Relaxed structures from a DFT study of an adlayer of CH3O on Sc/Si-terminated ScSi(010) (axes c < a < b)

They can include metastable forms and reference structures, such as a clean host or a free molecule. Learned potentials proposed many of the starting structures, and made any amorphous part.

A slab (C10H30O10Sc32Si32), relaxed in rev-vdW-DF2 with the first 32 atoms held:
114
Lattice="10.8048 0 0 -0.896 10.7675 0 0 0 25" pbc="T T F"
Sc 0.619 0.673 6
Sc 6.022 0.673 6
Sc 3.096 3.365 6
Sc 8.499 3.365 6
Sc 0.171 6.057 6
Sc 5.574 6.057 6
Sc 2.648 8.749 6
Sc 8.051 8.749 6
Si 3.321 0.673 6.562
Si 8.723 0.673 6.562
Si 0.395 3.365 6.562
Si 5.798 3.365 6.562
Si 2.873 6.057 6.562
Si 8.275 6.057 6.562
Si -0.053 8.749 6.562
Si 5.35 8.749 6.562
Si 4.559 2.019 8.182
Si 9.961 2.019 8.182
Si 1.634 4.711 8.182
Si 7.036 4.711 8.182
Si 4.111 7.403 8.182
Si 9.514 7.403 8.182
Si 1.186 10.095 8.182
Si 6.588 10.095 8.182
Sc 1.858 2.019 8.744
Sc 7.26 2.019 8.744
Sc 4.335 4.711 8.744
Sc 9.738 4.711 8.744
Sc 1.41 7.403 8.744
Sc 6.812 7.403 8.744
Sc 3.887 10.095 8.744
Sc 9.289 10.095 8.744
Sc 4.579 2.059 10.927
Sc 6.992 4.705 10.934
Sc 9.537 7.392 10.94
Sc 1.208 10.081 10.937
Sc 9.967 2 10.98
Sc 1.618 4.716 10.997
Sc 4.107 7.42 10.976
Sc 6.632 10.105 10.972
Si 7.262 2.034 11.44
Si 1.901 2.031 11.454
Si 4.304 4.729 11.527
Si 9.705 4.717 11.476
Si 6.798 7.381 11.468
Si 3.92 10.14 11.463
Si 9.333 10.07 11.522
Si 1.408 7.399 11.557
Si 0.745 0.68 12.998
Si 6.056 0.714 13.019
Si 8.476 3.351 13.013
Si 8.093 8.619 12.989
Si 2.727 8.822 13.007
Si 3.029 3.392 13.096
Si 0.158 5.96 13.08
Si 5.518 6.115 13.096
Sc 5.761 3.4 13.847
Sc 3.387 0.701 13.881
Sc 8.254 5.988 13.874
Sc 0.037 8.747 14.024
Sc 5.503 8.917 13.983
Sc 0.266 3.211 14.152
Sc 9.105 0.267 14.402
Sc 3.026 6.817 15.033
O 9.727 1.897 15.42
O 9.629 9.789 15.372
O 6.636 10.131 15.396
O 1.189 7.756 15.466
O 4.58 8.037 15.633
O 3.311 0.411 15.735
O 5.685 3.322 15.713
O 0.95 3.798 15.825
O 8.22 5.955 15.752
H 8.068 2.943 16.142
H 6.435 0.971 16.166
H 0.445 5.989 16.325
H 10.104 7.35 16.265
C 0.354 7.081 16.429
C 9.049 2.566 16.481
H 5.604 6.456 16.544
H 6.483 8.006 16.482
C 5.935 10.755 16.474
C 5.492 7.546 16.626
O 3.079 5.946 16.699
H 9.65 3.421 16.821
C 9.701 9.95 16.785
H 5.086 10.128 16.781
H 10.578 0.254 17.044
H 1.223 2.142 17.047
C 1.452 3.224 16.997
H 2.546 3.348 17.049
C 5.393 3.281 17.076
C 8.233 5.83 17.137
H 2.433 9.62 17.089
C 2.415 10.727 17.053
H -0.174 9.519 17.18
H 7.501 0.117 17.342
H 8.899 1.883 17.336
H 4.568 2.575 17.277
H 8.843 9.445 17.267
H 5.086 4.277 17.437
H 0.644 7.388 17.447
H 7.465 5.114 17.48
H 9.215 5.469 17.499
H 2.414 0.311 17.594
H 4.194 0.335 17.603
H 8.036 6.803 17.631
H 5.122 7.803 17.632
H 6.275 2.954 17.662
H 1.009 3.704 17.893
C 2.997 6.068 18.088
H 2.957 7.13 18.401
H 2.091 5.569 18.477
H 3.872 5.607 18.584

A slab (C12H36O12Sc32Si32), relaxed in rev-vdW-DF2 with the first 32 atoms held:
124
Lattice="10.8048 0 0 -0.896 10.7675 0 0 0 25" pbc="T T F"
Sc 0.619 0.673 6
Sc 6.022 0.673 6
Sc 3.096 3.365 6
Sc 8.499 3.365 6
Sc 0.171 6.057 6
Sc 5.574 6.057 6
Sc 2.648 8.749 6
Sc 8.051 8.749 6
Si 3.321 0.673 6.562
Si 8.723 0.673 6.562
Si 0.395 3.365 6.562
Si 5.798 3.365 6.562
Si 2.873 6.057 6.562
Si 8.275 6.057 6.562
Si -0.053 8.749 6.562
Si 5.35 8.749 6.562
Si 4.559 2.019 8.182
Si 9.961 2.019 8.182
Si 1.634 4.711 8.182
Si 7.036 4.711 8.182
Si 4.111 7.403 8.182
Si 9.514 7.403 8.182
Si 1.186 10.095 8.182
Si 6.588 10.095 8.182
Sc 1.858 2.019 8.744
Sc 7.26 2.019 8.744
Sc 4.335 4.711 8.744
Sc 9.738 4.711 8.744
Sc 1.41 7.403 8.744
Sc 6.812 7.403 8.744
Sc 3.887 10.095 8.744
Sc 9.289 10.095 8.744
Sc 9.55 7.379 10.936
Sc 4.518 2.011 10.986
Sc 9.937 2.013 10.963
Sc 1.619 4.739 10.993
Sc 7.018 4.695 10.958
Sc 4.134 7.406 11.019
Sc 1.202 10.125 10.992
Sc 6.592 10.052 10.973
Si 7.212 1.963 11.382
Si 4.339 4.722 11.393
Si 9.308 10.091 11.352
Si 1.424 7.43 11.456
Si 3.89 10.091 11.468
Si 1.832 2.059 11.605
Si 9.741 4.718 11.576
Si 6.845 7.374 11.616
Si 8.315 3.286 12.932
Si 0.549 0.542 13.007
Si 6.006 0.686 13.001
Si 3.085 3.608 13.017
Si 8.352 8.722 12.966
Si 2.671 8.76 13.009
Si 5.474 5.949 13.101
Si 0.276 6.137 13.087
Sc 8.695 0.619 13.917
Sc 8.308 5.941 13.954
Sc -0.091 3.184 14.228
Sc 3.058 1.088 14.323
Sc 5.693 3.244 14.253
Sc 6.037 8.607 14.302
Sc 0.483 8.911 14.837
Sc 3.291 6.758 15.034
O 1.554 2.345 15.213
O 9.556 4.768 15.187
O 7.26 7.158 15.282
O 9.544 1.858 15.375
O 6.863 10.197 15.384
O 4.434 2.004 15.552
H 1.316 4.389 15.587
O 4.557 8.274 15.68
O 1.587 10.454 15.748
O 6.663 3.747 15.831
H 7.142 1.344 15.917
H 5.883 0.111 15.982
C 1.82 3.482 16.004
H 2.879 3.752 15.997
H 0.276 5.891 16.025
O 1.663 7.602 16.016
O 9.883 8.924 16.109
C 6.951 0.287 16.172
C 10.077 5.526 16.269
H 10.694 0.582 16.535
H 5.943 6.052 16.455
H 9.464 6.421 16.458
C 9.982 1.408 16.645
O 3.689 5.686 16.573
C 6.842 6.673 16.557
H 8.433 3.625 16.866
C 4.479 2.119 16.964
H 1.454 3.352 17.04
C 7.349 3.563 17.032
H 7.64 6.074 17.01
C 4.422 8.663 17.039
H 8.061 9.26 16.992
H 3.658 9.447 17.122
C 1.356 10.697 17.13
H 7.171 0.146 17.246
H 9.126 1.064 17.247
H 10.467 2.227 17.209
H 4.996 3.039 17.248
H 10.108 4.924 17.197
H 6.642 7.514 17.236
C 9.083 8.943 17.249
H 1.826 0.932 17.282
H 5.01 1.265 17.421
H 3.471 2.147 17.398
C 1.407 7.407 17.405
H 5.371 9.05 17.436
H 7.137 2.579 17.487
H 0.655 9.961 17.542
H 0.367 7.662 17.641
H 1.583 6.358 17.687
H 4.128 7.807 17.658
H 9.026 7.945 17.725
H 2.294 10.631 17.703
H 7.061 4.321 17.786
C 3.914 5.326 17.901
H 2.061 8.04 18.024
H 9.48 9.641 18.015
H 4.976 5.068 18.075
H 3.307 4.449 18.193
H 3.659 6.143 18.605

A slab (C12H36O12Sc32Si32), relaxed in rev-vdW-DF2 with the first 32 atoms held:
124
Lattice="10.8048 0 0 -0.896 10.7675 0 0 0 25" pbc="T T F"
Sc 0.619 0.673 6
Sc 6.022 0.673 6
Sc 3.096 3.365 6
Sc 8.499 3.365 6
Sc 0.171 6.057 6
Sc 5.574 6.057 6
Sc 2.648 8.749 6
Sc 8.051 8.749 6
Si 3.321 0.673 6.562
Si 8.723 0.673 6.562
Si 0.395 3.365 6.562
Si 5.798 3.365 6.562
Si 2.873 6.057 6.562
Si 8.275 6.057 6.562
Si -0.053 8.749 6.562
Si 5.35 8.749 6.562
Si 4.559 2.019 8.182
Si 9.961 2.019 8.182
Si 1.634 4.711 8.182
Si 7.036 4.711 8.182
Si 4.111 7.403 8.182
Si 9.514 7.403 8.182
Si 1.186 10.095 8.182
Si 6.588 10.095 8.182
Sc 1.858 2.019 8.744
Sc 7.26 2.019 8.744
Sc 4.335 4.711 8.744
Sc 9.738 4.711 8.744
Sc 1.41 7.403 8.744
Sc 6.812 7.403 8.744
Sc 3.887 10.095 8.744
Sc 9.289 10.095 8.744
Sc 9.544 7.368 10.944
Sc 4.55 2.038 10.969
Sc 9.949 1.994 10.981
Sc 7.031 4.686 10.955
Sc 1.608 4.752 10.992
Sc 4.102 7.421 10.976
Sc 1.192 10.122 10.985
Sc 6.601 10.068 10.967
Si 4.342 4.731 11.414
Si 9.723 4.697 11.432
Si 6.809 7.366 11.442
Si 3.919 10.129 11.38
Si 7.245 1.993 11.474
Si 1.867 2.075 11.546
Si 9.273 10.029 11.517
Si 1.389 7.409 11.639
Si 6.042 0.623 13.009
Si 0.567 0.679 12.974
Si 8.495 3.334 12.973
Si 3.051 3.623 13.023
Si 5.606 5.997 13.015
Si 8.162 8.453 13.012
Si 2.734 8.921 12.972
Si 0.011 5.955 13.119
Sc 5.405 8.716 13.934
Sc 5.699 3.278 13.957
Sc 3.044 1.098 14.29
Sc 0.269 9.058 14.316
Sc -0.024 2.961 14.543
Sc 2.932 6.421 14.473
Sc 8.035 10.656 14.524
Sc 8.334 5.261 15.065
O 4.562 2.131 15.337
O 1.333 7.568 15.259
O 1.731 2.358 15.427
O 4.349 7.708 15.413
O 9.606 1.542 15.538
O 6.438 9.819 15.548
O 9.475 9.573 15.6
O 1.482 10.355 15.552
O 6.766 4.018 15.67
H 5.168 0.219 15.882
H 5.303 5.927 15.883
H 6.357 7.347 15.89
H 6.399 1.467 16.046
O 9.907 4.226 15.991
O 2.933 5.377 16.109
C 5.34 6.99 16.137
C 5.321 1.274 16.162
H 0.562 5.898 16.177
H -0.535 7.287 16.157
C 0.522 6.986 16.269
H 2.966 9.235 16.5
O 8.216 6.391 16.604
H 8.27 2.573 16.73
C 2.11 9.887 16.739
C 8.926 1.7 16.771
C 1.999 2.471 16.816
H 5.119 3.888 16.933
C 6.093 9.68 16.916
H 8.311 0.819 16.983
H 3.079 2.386 17.005
C 6.208 4.034 16.985
H 5.095 9.232 17.022
C 9.68 9.877 16.971
H 0.343 0.043 17.084
H 5.047 1.404 17.227
H 1.692 3.456 17.182
H 5.196 7.108 17.223
H 0.879 7.287 17.268
H 1.471 1.681 17.383
C 9.991 4.307 17.41
H 6.82 9.048 17.445
H 1.41 9.305 17.355
H 2.448 10.737 17.356
H 6.055 10.652 17.435
H 6.419 4.986 17.489
C 2.965 5.639 17.48
H -0.572 9.064 17.466
H 8.72 9.977 17.5
H 9.632 1.794 17.609
H 6.636 3.222 17.6
H -0.43 5.287 17.725
H 3.077 6.72 17.702
H -0.141 3.537 17.811
H 9.006 4.167 17.881
C 8.196 6.783 17.94
H 3.802 5.111 17.976
H 2.035 5.306 17.983
H 7.313 7.407 18.166
H 9.095 7.37 18.206
H 8.156 5.917 18.628

A slab (C12H36O12Sc32Si32), relaxed in rev-vdW-DF2 with the first 32 atoms held:
124
Lattice="10.8048 0 0 -0.896 10.7675 0 0 0 25" pbc="T T F"
Sc 0.619 0.673 6
Sc 6.022 0.673 6
Sc 3.096 3.365 6
Sc 8.499 3.365 6
Sc 0.171 6.057 6
Sc 5.574 6.057 6
Sc 2.648 8.749 6
Sc 8.051 8.749 6
Si 3.321 0.673 6.562
Si 8.723 0.673 6.562
Si 0.395 3.365 6.562
Si 5.798 3.365 6.562
Si 2.873 6.057 6.562
Si 8.275 6.057 6.562
Si -0.053 8.749 6.562
Si 5.35 8.749 6.562
Si 4.559 2.019 8.182
Si 9.961 2.019 8.182
Si 1.634 4.711 8.182
Si 7.036 4.711 8.182
Si 4.111 7.403 8.182
Si 9.514 7.403 8.182
Si 1.186 10.095 8.182
Si 6.588 10.095 8.182
Sc 1.858 2.019 8.744
Sc 7.26 2.019 8.744
Sc 4.335 4.711 8.744
Sc 9.738 4.711 8.744
Sc 1.41 7.403 8.744
Sc 6.812 7.403 8.744
Sc 3.887 10.095 8.744
Sc 9.289 10.095 8.744
Sc 4.542 2.041 10.968
Sc 9.936 2 10.98
Sc 7.022 4.688 10.959
Sc 1.602 4.757 10.969
Sc 4.125 7.429 10.972
Sc 9.555 7.369 10.955
Sc 1.211 10.126 10.985
Sc 6.615 10.068 10.977
Si 6.817 7.37 11.41
Si 3.936 10.142 11.363
Si 7.237 1.995 11.472
Si 1.855 2.074 11.469
Si 4.334 4.741 11.489
Si 9.717 4.698 11.453
Si 1.415 7.412 11.621
Si 9.286 10.026 11.569
Si 6.03 0.631 13.015
Si 0.589 0.745 12.966
Si 8.454 3.348 12.984
Si 2.962 3.571 13
Si 8.132 8.408 13.029
Si 2.784 8.924 12.95
Si 0.064 5.969 13.107
Si 5.656 6.047 13.054
Sc 5.624 3.292 13.96
Sc 5.455 8.728 14.031
Sc 0.316 9.027 14.21
Sc 8.978 0.028 14.362
Sc 2.906 1.272 14.442
Sc 3.067 6.465 14.415
Sc -0.113 3.044 14.6
Sc 8.136 5.444 14.98
O 1.414 7.559 15.222
O 4.533 2.128 15.415
O 9.5 9.599 15.401
O 6.535 9.967 15.44
O 4.408 7.762 15.545
O 1.444 10.361 15.49
O 9.523 1.592 15.599
O 6.675 4.105 15.599
O 1.544 2.365 15.67
O 3.123 5.215 15.846
H 5.406 0.308 15.931
O 9.729 4.384 15.915
H 0.766 5.806 16.088
H -0.415 7.122 16.14
H 3.211 9.518 16.132
H 6.408 1.725 16.217
C 0.664 6.887 16.216
C 5.375 1.355 16.259
C 2.267 9.893 16.542
O 7.93 6.526 16.573
C 8.847 1.808 16.829
H 8.212 2.697 16.752
H 6.506 8.433 16.813
C 6.516 9.526 16.784
C 9.668 9.548 16.808
C 6.114 4.251 16.898
C 4.225 7.57 16.938
H 0.965 0.914 17.042
C 1.508 1.864 16.999
H 5.223 3.628 16.997
H 8.208 0.955 17.081
H 3.277 3.596 17.092
C 2.955 4.647 17.099
H 5.831 5.294 17.077
H 1.793 9.066 17.092
H -0.077 9.45 17.081
H 1.012 7.169 17.231
H 3.216 7.198 17.152
H 9.127 8.684 17.213
H 5.03 1.406 17.31
C 9.907 4.532 17.318
H 4.948 6.84 17.333
H 5.625 9.921 17.302
H 7.393 9.864 17.346
H 9.296 10.464 17.293
H 2.471 10.693 17.273
H 2.53 1.702 17.378
H 1.898 4.674 17.417
H 4.35 8.505 17.502
H 10.122 5.573 17.585
H 9.566 1.943 17.654
H 1.037 2.582 17.686
H -0.061 3.917 17.675
H 6.84 3.944 17.673
H 9.011 4.226 17.877
H 3.54 5.177 17.878
C 7.869 6.691 17.962
H 7.068 7.392 18.26
H 8.817 7.09 18.372
H 7.668 5.742 18.491

A slab (C12H36O12Sc32Si32), relaxed in rev-vdW-DF2 with the first 32 atoms held:
124
Lattice="10.8048 0 0 -0.896 10.7675 0 0 0 25" pbc="T T F"
Sc 0.619 0.673 6
Sc 6.022 0.673 6
Sc 3.096 3.365 6
Sc 8.499 3.365 6
Sc 0.171 6.057 6
Sc 5.574 6.057 6
Sc 2.648 8.749 6
Sc 8.051 8.749 6
Si 3.321 0.673 6.562
Si 8.723 0.673 6.562
Si 0.395 3.365 6.562
Si 5.798 3.365 6.562
Si 2.873 6.057 6.562
Si 8.275 6.057 6.562
Si -0.053 8.749 6.562
Si 5.35 8.749 6.562
Si 4.559 2.019 8.182
Si 9.961 2.019 8.182
Si 1.634 4.711 8.182
Si 7.036 4.711 8.182
Si 4.111 7.403 8.182
Si 9.514 7.403 8.182
Si 1.186 10.095 8.182
Si 6.588 10.095 8.182
Sc 1.858 2.019 8.744
Sc 7.26 2.019 8.744
Sc 4.335 4.711 8.744
Sc 9.738 4.711 8.744
Sc 1.41 7.403 8.744
Sc 6.812 7.403 8.744
Sc 3.887 10.095 8.744
Sc 9.289 10.095 8.744
Sc 4.521 2.015 10.981
Sc 9.952 2.024 10.955
Sc 1.606 4.731 10.995
Sc 7.014 4.702 10.977
Sc 4.145 7.419 11.009
Sc 9.544 7.39 10.965
Sc 1.21 10.11 10.988
Sc 6.596 10.055 10.969
Si 7.203 1.957 11.406
Si 4.332 4.731 11.383
Si 3.896 10.098 11.432
Si 9.308 10.11 11.351
Si 9.718 4.717 11.534
Si 1.416 7.405 11.527
Si 1.845 2.055 11.58
Si 6.859 7.395 11.63
Si 8.376 3.26 12.913
Si 0.578 0.558 12.992
Si 6.007 0.647 13.024
Si 3.083 3.613 13
Si 2.72 8.784 12.992
Si 8.372 8.751 12.989
Si 5.466 5.979 13.067
Si 0.151 6.059 13.094
Sc 8.731 0.624 13.917
Sc 5.68 3.258 14.052
Sc -0.021 3.212 14.223
Sc 3.124 1.046 14.299
Sc 5.985 8.705 14.279
Sc 8.117 5.542 14.421
Sc 0.406 8.882 14.634
Sc 3.361 6.749 14.967
O 1.658 2.375 15.172
O 7.223 7.224 15.253
O 9.624 1.848 15.374
O 6.91 10.232 15.418
O 4.539 2.104 15.508
O 6.848 4.259 15.507
O 9.691 4.655 15.494
H 1.274 4.377 15.661
O 1.526 7.375 15.66
O 4.507 8.352 15.66
O 1.672 10.351 15.653
H 2.947 3.88 15.836
H 6.008 0.325 16.012
C 1.922 3.514 15.963
O 9.959 8.917 16.068
C 7.067 0.285 16.308
H 10.743 0.352 16.267
H 7.44 1.327 16.281
C 10.167 1.245 16.538
O 3.744 5.811 16.62
H -0.177 6.631 16.567
C 6.926 7.142 16.642
H 5.988 6.593 16.802
C 0.882 6.796 16.789
C 4.285 2.076 16.903
C 6.553 4.097 16.883
C 9.596 4.353 16.877
H 1.723 3.315 17.031
C 4.162 8.692 16.995
H 3.272 1.716 17.107
H 0.025 1.939 17.08
H 8.976 3.465 17.051
H 5.523 4.412 17.071
H 1.345 5.837 17.051
H 6.832 8.151 17.066
H 4.161 9.78 17.115
C 1.477 10.359 17.06
H 9.358 0.954 17.229
H 6.683 3.046 17.189
H 7.745 6.644 17.186
H 3.156 8.326 17.235
H -0.211 4.168 17.306
C 9.377 8.971 17.328
H 8.355 9.377 17.263
H 6.261 10.68 17.346
H 1.643 0.361 17.36
H 4.994 1.409 17.429
H 4.361 3.068 17.358
H 9.173 5.204 17.439
H 1.105 9.386 17.4
H 7.203 4.705 17.523
H 2.415 10.554 17.593
H 0.958 7.456 17.673
H 4.872 8.259 17.717
H 9.324 7.969 17.793
C 3.685 5.695 18.01
H 9.946 9.618 18.025
H 3.245 4.725 18.319
H 4.692 5.757 18.47
H 3.073 6.491 18.473

A slab (C14H42O14Sc32Si32), relaxed in rev-vdW-DF2 with the first 32 atoms held:
134
Lattice="10.8048 0 0 -0.896 10.7675 0 0 0 25" pbc="T T F"
Sc 0.619 0.673 6
Sc 6.022 0.673 6
Sc 3.096 3.365 6
Sc 8.499 3.365 6
Sc 0.171 6.057 6
Sc 5.574 6.057 6
Sc 2.648 8.749 6
Sc 8.051 8.749 6
Si 3.321 0.673 6.562
Si 8.723 0.673 6.562
Si 0.395 3.365 6.562
Si 5.798 3.365 6.562
Si 2.873 6.057 6.562
Si 8.275 6.057 6.562
Si -0.053 8.749 6.562
Si 5.35 8.749 6.562
Si 4.559 2.019 8.182
Si 9.961 2.019 8.182
Si 1.634 4.711 8.182
Si 7.036 4.711 8.182
Si 4.111 7.403 8.182
Si 9.514 7.403 8.182
Si 1.186 10.095 8.182
Si 6.588 10.095 8.182
Sc 1.858 2.019 8.744
Sc 7.26 2.019 8.744
Sc 4.335 4.711 8.744
Sc 9.738 4.711 8.744
Sc 1.41 7.403 8.744
Sc 6.812 7.403 8.744
Sc 3.887 10.095 8.744
Sc 9.289 10.095 8.744
Sc 4.067 7.429 10.943
Sc 6.596 10.05 10.936
Sc 1.166 10.133 10.923
Sc 4.557 2.017 10.97
Sc 9.973 2.029 10.995
Sc 1.607 4.697 11.009
Sc 7.006 4.667 10.956
Sc 9.503 7.401 10.966
Si 7.266 1.939 11.384
Si 1.379 7.409 11.404
Si 1.863 2.022 11.535
Si 4.334 4.679 11.501
Si 6.828 7.371 11.507
Si 3.901 10.114 11.47
Si 9.306 10.109 11.506
Si 9.706 4.708 11.564
Si 2.529 8.852 12.851
Si 6.074 0.681 13.019
Si 8.313 3.308 12.952
Si 0.199 6.138 13.032
Si 5.515 6.088 13.009
Si 8.027 8.81 12.984
Si 0.569 0.719 13.104
Si 3.014 3.466 13.056
Sc 5.402 8.684 13.93
Sc -0.056 8.686 13.976
Sc 5.583 3.109 14.201
Sc -0.089 3.342 14.35
O 6.204 5.255 14.515
Sc 2.566 6.889 14.77
O 9.512 4.957 15.045
Sc 8.031 1.215 15.097
Sc 2.561 1.314 15.11
Sc 8.126 6.637 15.199
H 2.793 10.018 15.277
O 3.943 8.333 15.384
O 9.426 8.165 15.542
H 4.517 4.594 15.613
O 6.536 7.981 15.565
O 1.206 8.173 15.583
O 4.359 2.075 15.677
O 6.962 2.83 15.72
O 1.499 2.947 15.692
C 5.338 5.341 15.674
H 4.874 6.327 15.718
H 4.527 10.323 15.654
O 9.729 2.075 15.766
H 0.646 5.09 15.826
C 3.673 9.635 15.828
H 8.158 9.754 15.889
C -0.408 5.26 16.121
H 9.913 10.125 16.061
C 9.128 9.359 16.226
H -0.452 6.321 16.387
O 2.729 6.018 16.473
H 5.944 5.195 16.57
O 7.518 0.299 16.728
O 2.155 0.391 16.768
H 8.196 4.086 16.785
H 2.96 3.791 16.871
C 6.181 8.133 16.937
H 3.446 9.665 16.905
C 4.757 1.928 17.043
C 7.423 3.334 16.963
C 1.957 3.374 16.971
H 10.159 4.664 17.017
C 1.054 8.161 16.99
H 0.365 1.386 17.068
H 5.748 1.478 17.089
C 10.17 1.817 17.098
O 8.008 6.218 17.061
H 5.442 8.922 17.061
H 0.307 8.888 17.304
H 9.055 9.184 17.315
H 1.309 4.151 17.391
H 0.763 7.171 17.368
H 5.774 7.205 17.361
H 4.779 2.907 17.55
H 6.609 3.798 17.541
H 2.008 8.417 17.471
H 7.068 8.398 17.521
H 9.498 1.108 17.595
H 4.05 1.29 17.58
H 7.831 2.529 17.582
H 1.98 2.54 17.677
H 10.189 2.744 17.697
C 3.175 6.081 17.787
H 3.944 5.308 18.001
H 3.631 7.062 18.022
C 7.388 0.133 18.109
C 2.093 0.193 18.149
C 8.348 6.233 18.402
H 5.508 10.47 18.379
H 2.351 5.916 18.511
H 1.948 10.226 18.495
H 7.267 10.223 18.516
H 0.203 10.588 18.464
H 9.357 6.668 18.57
H 2.274 1.124 18.723
H 7.471 1.09 18.661
H 8.359 5.208 18.829
H 7.628 6.827 19.002

A slab (C14H42O14Sc32Si32), relaxed in rev-vdW-DF2 with the first 32 atoms held:
134
Lattice="10.8048 0 0 -0.896 10.7675 0 0 0 25" pbc="T T F"
Sc 0.619 0.673 6
Sc 6.022 0.673 6
Sc 3.096 3.365 6
Sc 8.499 3.365 6
Sc 0.171 6.057 6
Sc 5.574 6.057 6
Sc 2.648 8.749 6
Sc 8.051 8.749 6
Si 3.321 0.673 6.562
Si 8.723 0.673 6.562
Si 0.395 3.365 6.562
Si 5.798 3.365 6.562
Si 2.873 6.057 6.562
Si 8.275 6.057 6.562
Si -0.053 8.749 6.562
Si 5.35 8.749 6.562
Si 4.559 2.019 8.182
Si 9.961 2.019 8.182
Si 1.634 4.711 8.182
Si 7.036 4.711 8.182
Si 4.111 7.403 8.182
Si 9.514 7.403 8.182
Si 1.186 10.095 8.182
Si 6.588 10.095 8.182
Sc 1.858 2.019 8.744
Sc 7.26 2.019 8.744
Sc 4.335 4.711 8.744
Sc 9.738 4.711 8.744
Sc 1.41 7.403 8.744
Sc 6.812 7.403 8.744
Sc 3.887 10.095 8.744
Sc 9.289 10.095 8.744
Sc 4.063 7.433 10.939
Sc 6.593 10.041 10.934
Sc 1.167 10.138 10.929
Sc 4.55 2.019 10.973
Sc 9.969 2.018 10.988
Sc 1.609 4.7 11.012
Sc 7.006 4.663 10.957
Sc 9.495 7.391 10.968
Si 7.262 1.93 11.377
Si 1.378 7.419 11.431
Si 3.901 10.114 11.448
Si 4.335 4.682 11.479
Si 9.703 4.694 11.549
Si 6.819 7.366 11.537
Si 9.3 10.095 11.48
Si 1.857 2.028 11.573
Si 8.318 3.289 12.942
Si 2.549 8.882 12.87
Si 6.074 0.663 13.008
Si 0.175 6.115 13.023
Si 5.493 6.072 13.026
Si 8.031 8.828 12.994
Si 0.534 0.687 13.092
Si 3.034 3.5 13.067
Sc -0.046 8.655 13.971
Sc 5.391 8.666 13.958
Sc 5.599 3.079 14.201
Sc -0.075 3.292 14.324
O 6.232 5.223 14.498
Sc 2.601 6.791 14.674
Sc 2.59 1.208 15.009
O 9.52 4.896 15.021
Sc 8.054 1.179 15.075
Sc 8.17 6.601 15.177
O 3.971 8.202 15.414
O 6.579 7.937 15.549
O 1.239 8.071 15.527
O 9.459 8.127 15.54
H 2.737 9.837 15.476
H 4.494 10.233 15.528
O 4.376 1.973 15.626
O 1.533 2.84 15.609
O 6.974 2.784 15.716
H 4.618 4.52 15.679
C 5.416 5.295 15.696
H 4.914 6.261 15.748
O 9.742 2.049 15.758
H 0.664 4.976 15.789
C 3.713 9.504 15.859
H 8.199 9.715 15.925
C -0.385 5.177 16.088
H 9.957 10.079 16.071
C 9.173 9.315 16.241
H -0.389 6.241 16.344
O 2.741 5.893 16.367
H 6.067 5.177 16.562
O 2.149 0.289 16.664
O 7.553 0.253 16.705
H 2.998 3.723 16.748
H 8.135 4.084 16.812
C 2.016 3.268 16.878
C 1.112 8.048 16.935
C 6.244 8.09 16.927
H 0.399 1.36 17.033
H 5.772 1.384 17.033
C 4.764 1.795 16.99
C 7.415 3.278 16.971
H 10.17 4.595 16.989
O 8.074 6.179 17.043
H 3.688 9.566 16.961
C 10.2 1.78 17.081
H 5.523 8.892 17.06
H 1.35 4.011 17.331
H 0.865 7.048 17.313
H 0.341 8.742 17.266
H 9.121 9.126 17.329
H 5.829 7.168 17.357
H 2.063 8.338 17.402
H 4.079 1.111 17.497
H 4.742 2.756 17.532
H 7.141 8.343 17.5
H 9.542 1.056 17.576
H 2.097 2.425 17.568
H 7.883 2.483 17.559
H 6.575 3.666 17.57
H 10.217 2.699 17.692
C 3.204 5.972 17.675
H 3.967 5.194 17.893
H 3.674 6.951 17.888
C 2.085 0.09 18.046
C 7.434 0.09 18.088
H 2.388 5.826 18.411
C 8.436 6.212 18.378
H 1.957 10.143 18.396
H 5.555 10.434 18.369
H 0.204 10.461 18.356
H 9.455 6.628 18.523
H 7.313 10.178 18.488
H 2.237 1.026 18.62
H 7.527 1.048 18.636
H 8.432 5.193 18.823
H 7.737 6.83 18.98
